Relaxed surfaces of Bi2MnTiO6 (R3)

Miller indices refer to the conventional cell with roughly a = 5.7 Å, c = 14.1 Å. A slab's termination, or an adsorbate's site, needn't be the most stable one. Unless it was free, the lattice is the bulk crystal's, which may come from another functional.

A (01-12) slab (12 Bi, 6 Mn, 36 O and 6 Ti atoms), relaxed in r2SCAN+U with the first 20 atoms held:
60
Lattice="5.7477 0 0 0 11.3549 0 0 0 25.1044" pbc="T T F"
O 5.218 3.226 11.389
O 5.218 8.903 11.389
O 2.294 5.177 11.582
O 2.294 10.854 11.582
Bi 0.14 0 11.843
Bi 2.967 2.839 11.81
Bi 0.14 5.677 11.843
Bi 2.967 8.516 11.81
O 1.307 1.499 13.003
O 1.307 7.177 13.003
O 4.015 1.234 13.122
O 4.015 6.911 13.122
Ti 2.654 0 13.589
Mn 5.582 2.839 13.626
Ti 2.654 5.677 13.589
Mn 5.582 8.516 13.626
O 3.633 4.057 13.673
O 0.813 4.679 13.716
O 3.633 9.735 13.673
O 0.813 10.356 13.716
O 2.223 0.658 7.575
O 5.105 2.221 7.617
O 2.224 6.337 7.574
O 5.105 7.898 7.617
Bi 0.104 0.176 7.791
Bi 2.907 2.707 7.786
Bi 0.104 5.854 7.791
Bi 2.907 8.385 7.786
O 4.306 4.412 9.022
O 4.307 10.09 9.022
O 1.255 3.868 9.112
O 1.255 9.545 9.112
Ti 5.455 2.93 9.512
Ti 5.456 8.607 9.512
Mn 2.706 5.631 9.568
Mn 2.706 11.308 9.568
O 0.513 1.068 9.711
O 3.497 1.933 9.699
O 0.513 6.745 9.711
O 3.497 7.611 9.699
O 2.392 0.34 15.462
O 2.392 6.017 15.462
O 5.351 2.415 15.607
O 5.352 8.093 15.607
Bi 0.196 5.597 15.79
Bi 0.196 11.274 15.791
Bi 2.951 3.021 16.012
Bi 2.951 8.699 16.013
O 4.21 4.398 17.122
O 4.211 10.076 17.123
O 1.22 4.098 17.173
O 1.221 9.775 17.174
Ti 5.571 2.68 17.382
Ti 5.571 8.358 17.382
Mn 2.769 0.165 17.599
Mn 2.769 5.843 17.599
O 0.924 1.275 17.673
O 3.856 1.892 17.734
O 0.925 6.953 17.673
O 3.857 7.569 17.734

A (01-15) slab (12 Bi, 6 Mn, 36 O and 6 Ti atoms), relaxed in r2SCAN+U with the first 25 atoms held:
60
Lattice="5.6775 0 0 -2.8387 9.4575 0 0 0 29.2052" pbc="T T F"
Mn 0 3.477 11.76
O 1.339 5.075 11.826
O -0.387 9.301 12.037
O 3.838 4.324 12.259
Bi 0 0.255 12.733
Ti 2.839 6.043 12.931
O 1.605 7.472 13.09
O 0.501 2.314 13.417
O -1.218 6.892 13.425
Bi 2.839 2.825 13.911
Mn 0 8.674 14.215
O 4.178 0.814 14.281
O 2.452 5.041 14.491
O 0.999 0.063 14.714
Bi 0 5.452 15.188
Ti 0 1.783 15.386
O 4.444 3.212 15.545
O 1.62 2.632 15.879
O 0.501 7.511 15.872
Bi 2.839 8.022 16.366
Mn 2.839 4.414 16.669
O -1.499 6.012 16.736
O 5.291 0.78 16.946
O 0.999 5.26 17.168
Bi 2.839 1.192 17.643
O 0.012 3.783 7.182
Bi -0.086 8.741 7.873
O -1.076 6.744 8.098
Ti 0.026 5.23 8.231
O 3.413 1.485 8.593
O 1.648 5.923 8.618
Bi -0.19 2.145 8.744
O -1.682 9.328 9.048
Mn 2.833 7.557 9.206
O -0.431 4.186 9.735
O 0.953 8.558 9.7
Bi 2.778 4.47 10.299
Ti 2.906 0.967 10.471
O 1.675 2.305 10.715
O 3.35 6.598 10.966
O 4.467 1.704 11.054
Bi -0.034 7.116 11.457
Ti -0.054 6.981 17.827
O -1.226 8.443 17.953
O 3.395 3.198 18.314
O 1.689 7.729 18.462
Bi -0.021 3.776 18.7
Mn 0.013 0.303 19.145
O 1.335 1.867 19.111
O -0.472 5.992 19.294
O 3.722 0.83 19.717
Bi 2.657 6.748 20.208
Ti 2.807 2.948 20.319
O 1.597 4.381 20.29
O 4.431 3.808 20.747
O -2.056 8.706 20.766
Mn -0.016 5.339 21.256
Bi -0.127 9.358 21.436
O 1.029 7.004 21.497
O 2.323 1.977 21.751

A (10-14) slab (16 Bi, 8 Mn, 48 O and 8 Ti atoms), relaxed in r2SCAN+U with the first 30 atoms held:
80
Lattice="9.8744 0 0 -3.3457 9.2903 0 0 0 27.1723" pbc="T T F"
O 6.876 0.274 11.37
O 0.266 4.919 11.37
O 6.878 2.718 12.381
O 2.905 4.425 12.435
O 0.268 7.363 12.381
O 6.169 9.07 12.435
Ti 8.236 1.151 12.707
Ti 1.626 5.796 12.707
Mn 4.963 3.452 12.76
Mn -1.647 8.097 12.76
Bi 1.876 2.151 13.097
Bi -1.456 4.493 13.05
Bi 5.141 6.796 13.097
Bi 1.808 9.138 13.05
O 3.992 1.885 13.737
O -0.624 2.419 13.684
O 7.256 6.53 13.737
O 2.641 7.064 13.684
O 7.165 0.396 14.075
O 0.555 5.041 14.075
O 1.98 0.246 14.243
O 5.244 4.891 14.243
O 1.981 2.689 15.255
O 7.883 4.396 15.309
O 5.246 7.334 15.255
O 1.273 9.041 15.309
Ti 3.34 1.123 15.581
Mn 0.066 3.423 15.634
Ti 6.604 5.768 15.581
Mn 3.33 8.068 15.634
Bi 5.214 7.212 7.349
Bi 1.951 2.57 7.35
O 3.721 2.389 8.372
O 6.983 7.032 8.372
O 1.221 4.053 8.55
O 4.485 8.694 8.549
O 1.512 1.09 8.742
O 4.776 5.733 8.742
O 7.741 4.318 9.522
O 1.131 8.963 9.52
Ti 3.375 1.064 9.787
Ti 6.639 5.709 9.787
Mn -0.207 3.59 9.86
Mn 3.056 8.235 9.86
Bi 3.395 4.615 10.149
Bi -3.215 9.26 10.149
Bi 6.621 2.201 10.307
Bi 0.011 6.846 10.307
O 8.954 1.883 10.721
O 2.344 6.528 10.721
O 4.33 2.164 10.931
O -2.281 6.81 10.93
O 2.15 0.278 11.067
O 5.414 4.923 11.068
Bi 3.516 4.478 15.997
Bi -3.094 9.123 15.997
Bi 6.816 2.171 16.159
Bi 0.206 6.817 16.159
O 4.331 2.397 16.597
O -2.279 7.043 16.597
O 8.934 1.885 16.662
O 2.324 6.53 16.662
O 2.316 0.265 16.835
O 5.581 4.91 16.835
O 6.93 0.157 17.196
O 0.32 4.802 17.196
O 6.841 2.683 18.238
O 3.301 4.507 18.233
O 0.231 7.328 18.238
O 6.565 9.152 18.233
Mn 5.094 3.611 18.371
Mn -1.516 8.256 18.371
Ti 8.689 1.263 18.586
Ti 2.079 5.909 18.586
Bi -0.749 4.587 19.043
Bi 2.516 9.233 19.044
O -0.272 2.597 19.352
O 2.992 7.243 19.352
O 7.636 0.54 19.885
O 1.026 5.185 19.885

A (2-1-13) slab (12 Bi, 6 Mn, 36 O and 6 Ti atoms), relaxed in r2SCAN+U with the first 26 atoms held:
60
Lattice="5.7477 0 0 2.804 9.4254 0 0 0 29.233" pbc="T T F"
Mn 2.499 7.806 11.736
O 3.971 9.283 11.724
Bi 5.748 1.71 12.13
O 2.154 2.274 12.152
O 6.297 6.685 12.216
O 3.477 6.106 12.443
Ti 5.319 5.257 12.986
Bi 5.631 8.584 13.376
O 6.679 4.343 13.936
O 7.883 8.415 13.923
Mn 2.499 2.677 14.169
O 3.971 4.153 14.157
O 0.549 1.556 14.649
Bi 2.804 6.005 14.563
O 4.958 6.569 14.584
O 3.477 0.976 14.876
Ti 5.319 0.128 15.419
Bi 5.631 3.455 15.809
O 2.135 3.286 16.356
O 3.736 8.638 16.369
Mn 5.303 6.972 16.602
O 6.775 8.449 16.59
Bi 2.804 0.876 16.996
O 4.958 1.44 17.017
O 3.353 5.851 17.081
O 6.281 5.271 17.309
O 6.856 6.803 7.415
O 3.931 7.338 7.585
Ti 2.563 6.262 8.319
Bi 3.146 9.359 8.463
O 4.056 5.1 9.061
Bi 5.521 6.92 9.097
O 5.14 9.291 9.066
O 7.123 4.95 9.26
Mn 5.51 3.587 9.462
O 2.44 7.664 9.649
O 0.625 1.736 9.93
O 3.569 2.402 9.891
Ti 2.598 1.018 10.606
Bi 2.851 4.268 10.924
O 3.909 0.071 11.53
O 5.17 4.078 11.511
Ti 2.452 4.367 17.857
Bi 2.709 7.77 18.188
O 3.922 3.571 18.661
O 4.946 7.527 18.846
Mn 5.364 1.792 19.007
O 1.112 3.263 18.966
Bi 5.612 5.064 19.329
O 3.211 0.812 19.417
O 2.08 5.627 19.511
O 0.478 0.071 19.802
Ti 5.199 8.606 20.437
Bi 2.803 2.444 20.717
O 4.925 2.204 21.132
Mn 2.483 6.593 21.135
O 6.829 8.024 21.078
O 4.039 7.619 21.564
O 2.075 0.727 21.81
Bi 5.644 0.283 21.86
